Relaxed surfaces of Mn5Ge3 (P63/mcm)

Miller indices refer to the conventional cell with roughly a = 7.2 Å, c = 5.1 Å. A slab's termination, or an adsorbate's site, needn't be the most stable one. Unless it was free, the lattice is the bulk crystal's, which may come from another functional.

A (10-12) slab with C added as an adsorbate (CGe24Mn40, net moment 119 μB), relaxed in RPBE with the first 32 atoms held:
65
Lattice="7.2202 0 0 0 13.4808 0 0 0 23.1284" pbc="T T F"
Ge 5.791 3.638 5.844
Ge 5.039 10.378 5.844
Mn 0.04 5.61 6.346
Mn 3.57 12.35 6.346
Ge 2.802 1.296 6.522
Ge 0.808 8.037 6.522
Mn 0.752 2.732 6.602
Mn 2.858 9.472 6.602
Mn 5.357 1.473 7.008
Mn 5.473 8.213 7.008
Mn 3.581 3.65 7.087
Mn 0.029 10.39 7.087
Mn 0.912 0.04 7.629
Ge 4.989 5.822 7.553
Mn 2.698 6.78 7.629
Ge 5.841 12.562 7.553
Ge 1.453 4.609 8.151
Ge 2.157 11.35 8.151
Mn 6.332 3.781 8.66
Mn 0.003 6.689 8.714
Mn 4.498 10.521 8.66
Mn 3.607 13.429 8.714
Mn 1.776 2.341 9.217
Ge 4.35 2.344 9.181
Mn 1.835 9.082 9.217
Ge 6.48 9.084 9.181
Mn 3.6 4.774 9.497
Mn 0.01 11.515 9.497
Mn 6.366 0.972 9.767
Mn 4.464 7.712 9.767
Ge 1.451 0.043 10.151
Ge 2.159 6.784 10.151
Ge 5.775 5.612 10.464
Ge 5.068 12.349 10.476
Mn 2.764 11.414 10.881
Mn 3.645 0.865 11.138
Mn 0.781 4.638 11.176
Mn 0.005 7.608 11.151
Ge 2.903 3.29 11.446
Mn 5.43 3.311 11.362
Mn 5.398 10.071 11.406
Ge 0.733 10.046 11.454
Mn 3.601 5.708 11.908
Mn 2.725 8.641 11.927
Mn 0.017 12.442 11.917
Mn 0.988 1.794 11.957
Ge 5.028 7.845 12.447
Ge 5.848 1.098 12.471
Mn 6.178 5.745 12.953
Mn 4.581 12.405 12.999
Ge 2.274 13.28 13.097
C 0.447 4.729 13.243
Ge 1.416 6.651 13.193
Mn 3.729 1.954 13.557
Mn 7.156 8.746 13.568
Mn 1.747 10.902 13.625
Mn 6.73 3.162 13.705
Mn 2.12 4.097 13.683
Mn 4.339 9.72 14.01
Ge 4.562 4.314 14.08
Ge 6.423 11.112 14.123
Mn 0.009 0.047 14.267
Mn 3.727 6.746 14.296
Ge 1.462 2 14.758
Ge 2.196 8.738 14.802

A (10-12) slab with C added as an adsorbate (CGe24Mn40, net moment 120.5 μB), relaxed in RPBE with the first 32 atoms held:
65
Lattice="7.2202 0 0 0 13.4808 0 0 0 23.1284" pbc="T T F"
Ge 5.791 3.638 5.844
Ge 5.039 10.378 5.844
Mn 0.04 5.61 6.346
Mn 3.57 12.35 6.346
Ge 2.802 1.296 6.522
Ge 0.808 8.037 6.522
Mn 0.752 2.732 6.602
Mn 2.858 9.472 6.602
Mn 5.357 1.473 7.008
Mn 5.473 8.213 7.008
Mn 3.581 3.65 7.087
Mn 0.029 10.39 7.087
Mn 0.912 0.04 7.629
Ge 4.989 5.822 7.553
Mn 2.698 6.78 7.629
Ge 5.841 12.562 7.553
Ge 1.453 4.609 8.151
Ge 2.157 11.35 8.151
Mn 6.332 3.781 8.66
Mn 0.003 6.689 8.714
Mn 4.498 10.521 8.66
Mn 3.607 13.429 8.714
Mn 1.776 2.341 9.217
Ge 4.35 2.344 9.181
Mn 1.835 9.082 9.217
Ge 6.48 9.084 9.181
Mn 3.6 4.774 9.497
Mn 0.01 11.515 9.497
Mn 6.366 0.972 9.767
Mn 4.464 7.712 9.767
Ge 1.451 0.043 10.151
Ge 2.159 6.784 10.151
Ge 5.775 5.603 10.483
Ge 5.045 12.338 10.555
Mn 0.873 4.678 10.862
Mn 2.761 11.398 10.898
Mn 7.2 7.605 11.136
Mn 3.572 0.874 11.153
Mn 5.444 3.334 11.437
Ge 0.737 10.027 11.443
Mn 5.378 10.03 11.411
Ge 2.886 3.291 11.487
Mn 3.61 5.692 11.91
Mn 0.025 12.425 11.934
Mn 0.896 1.877 11.987
Mn 2.701 8.573 11.97
Ge 5.818 1.03 12.199
Ge 5.05 7.765 12.502
Mn 6.297 5.549 13.019
Ge 1.364 6.549 13.074
Ge 2.166 13.298 13.154
Mn 4.55 12.659 13.413
Mn 7.168 8.738 13.536
Mn 3.712 1.82 13.63
Mn 1.773 4.13 13.626
Mn 1.748 10.881 13.629
Ge 4.374 4.254 14.02
Mn 4.311 9.709 13.985
Ge 6.402 11.09 14.079
Mn 6.964 0.053 14.245
Mn 6.267 2.626 14.179
Mn 3.631 6.721 14.292
C 5.246 0.885 14.352
Ge 1.372 1.923 14.733
Ge 2.17 8.715 14.788

A (10-12) slab with C added as an adsorbate (CGe24Mn40, net moment 119.8 μB), relaxed in RPBE with the first 32 atoms held:
65
Lattice="7.2202 0 0 0 13.4808 0 0 0 23.1284" pbc="T T F"
Ge 5.791 3.638 5.844
Ge 5.039 10.378 5.844
Mn 0.04 5.61 6.346
Mn 3.57 12.35 6.346
Ge 2.802 1.296 6.522
Ge 0.808 8.037 6.522
Mn 0.752 2.732 6.602
Mn 2.858 9.472 6.602
Mn 5.357 1.473 7.008
Mn 5.473 8.213 7.008
Mn 3.581 3.65 7.087
Mn 0.029 10.39 7.087
Mn 0.912 0.04 7.629
Ge 4.989 5.822 7.553
Mn 2.698 6.78 7.629
Ge 5.841 12.562 7.553
Ge 1.453 4.609 8.151
Ge 2.157 11.35 8.151
Mn 6.332 3.781 8.66
Mn 0.003 6.689 8.714
Mn 4.498 10.521 8.66
Mn 3.607 13.429 8.714
Mn 1.776 2.341 9.217
Ge 4.35 2.344 9.181
Mn 1.835 9.082 9.217
Ge 6.48 9.084 9.181
Mn 3.6 4.774 9.497
Mn 0.01 11.515 9.497
Mn 6.366 0.972 9.767
Mn 4.464 7.712 9.767
Ge 1.451 0.043 10.151
Ge 2.159 6.784 10.151
Ge 5.759 5.613 10.457
Ge 5.058 12.328 10.482
Mn 0.855 4.616 10.8
Mn 2.753 11.402 10.848
Mn 3.609 0.859 11.132
Mn 0.001 7.585 11.146
Ge 2.94 3.295 11.426
Mn 5.552 3.282 11.369
Ge 0.743 10.031 11.443
Mn 5.377 10.019 11.413
Mn 0.846 1.936 11.931
Mn 3.609 5.681 11.923
Mn 7.209 12.429 11.922
Mn 2.746 8.599 11.96
C 0.034 3.758 12.414
Ge 5.723 1.006 12.483
Ge 5.091 7.731 12.495
Mn 6.388 5.477 12.96
Mn 4.467 12.324 12.999
Ge 2.192 13.357 13.071
Ge 1.387 6.639 13.156
Mn 3.609 2.035 13.54
Mn 1.696 4.175 13.47
Mn 7.163 8.787 13.541
Mn 1.758 10.936 13.607
Mn 6.438 2.901 13.963
Mn 4.364 9.646 14.026
Ge 6.392 11.12 14.117
Ge 4.394 4.355 14.166
Mn 7.152 0.08 14.28
Mn 3.687 6.771 14.305
Ge 1.397 2.049 14.794
Ge 2.169 8.745 14.775

A (10-12) slab with O added as an adsorbate (Ge24Mn40O, net moment 122.8 μB), relaxed in RPBE with the first 32 atoms held:
65
Lattice="7.2202 0 0 0 13.4808 0 0 0 23.1284" pbc="T T F"
Ge 5.791 3.638 5.844
Ge 5.039 10.378 5.844
Mn 0.04 5.61 6.346
Mn 3.57 12.35 6.346
Ge 2.802 1.296 6.522
Ge 0.808 8.037 6.522
Mn 0.752 2.732 6.602
Mn 2.858 9.472 6.602
Mn 5.357 1.473 7.008
Mn 5.473 8.213 7.008
Mn 3.581 3.65 7.087
Mn 0.029 10.39 7.087
Mn 0.912 0.04 7.629
Ge 4.989 5.822 7.553
Mn 2.698 6.78 7.629
Ge 5.841 12.562 7.553
Ge 1.453 4.609 8.151
Ge 2.157 11.35 8.151
Mn 6.332 3.781 8.66
Mn 0.003 6.689 8.714
Mn 4.498 10.521 8.66
Mn 3.607 13.429 8.714
Mn 1.776 2.341 9.217
Ge 4.35 2.344 9.181
Mn 1.835 9.082 9.217
Ge 6.48 9.084 9.181
Mn 3.6 4.774 9.497
Mn 0.01 11.515 9.497
Mn 6.366 0.972 9.767
Mn 4.464 7.712 9.767
Ge 1.451 0.043 10.151
Ge 2.159 6.784 10.151
Ge 5.783 5.596 10.542
Ge 5.059 12.331 10.482
Mn 0.86 4.661 10.827
Mn 2.751 11.41 10.849
Mn 3.62 0.869 11.134
Mn 7.206 7.632 11.1
Mn 5.437 3.283 11.431
Ge 0.743 10.031 11.445
Mn 5.388 10.022 11.412
Ge 2.853 3.304 11.493
Mn 3.627 5.696 11.892
Mn 2.779 8.646 11.925
Mn 7.207 12.419 11.91
Mn 0.877 1.836 11.975
Ge 5.763 1.023 12.516
Ge 5.089 7.732 12.475
Ge 1.451 6.626 12.925
Mn 4.519 12.307 13
Ge 2.215 13.256 13.058
Mn 6.361 5.581 13.179
Mn 7.209 8.681 13.534
Mn 3.624 1.923 13.551
Mn 1.746 10.875 13.617
Mn 1.677 4.17 13.654
Ge 4.262 4.284 14.036
Mn 4.367 9.599 14.035
Ge 6.409 11.015 14.078
Mn 6.436 2.871 14.156
Mn 3.654 6.734 14.264
Mn 7.123 13.407 14.289
O 0.033 4.542 14.579
Ge 1.464 1.788 14.761
Ge 2.182 8.704 14.775
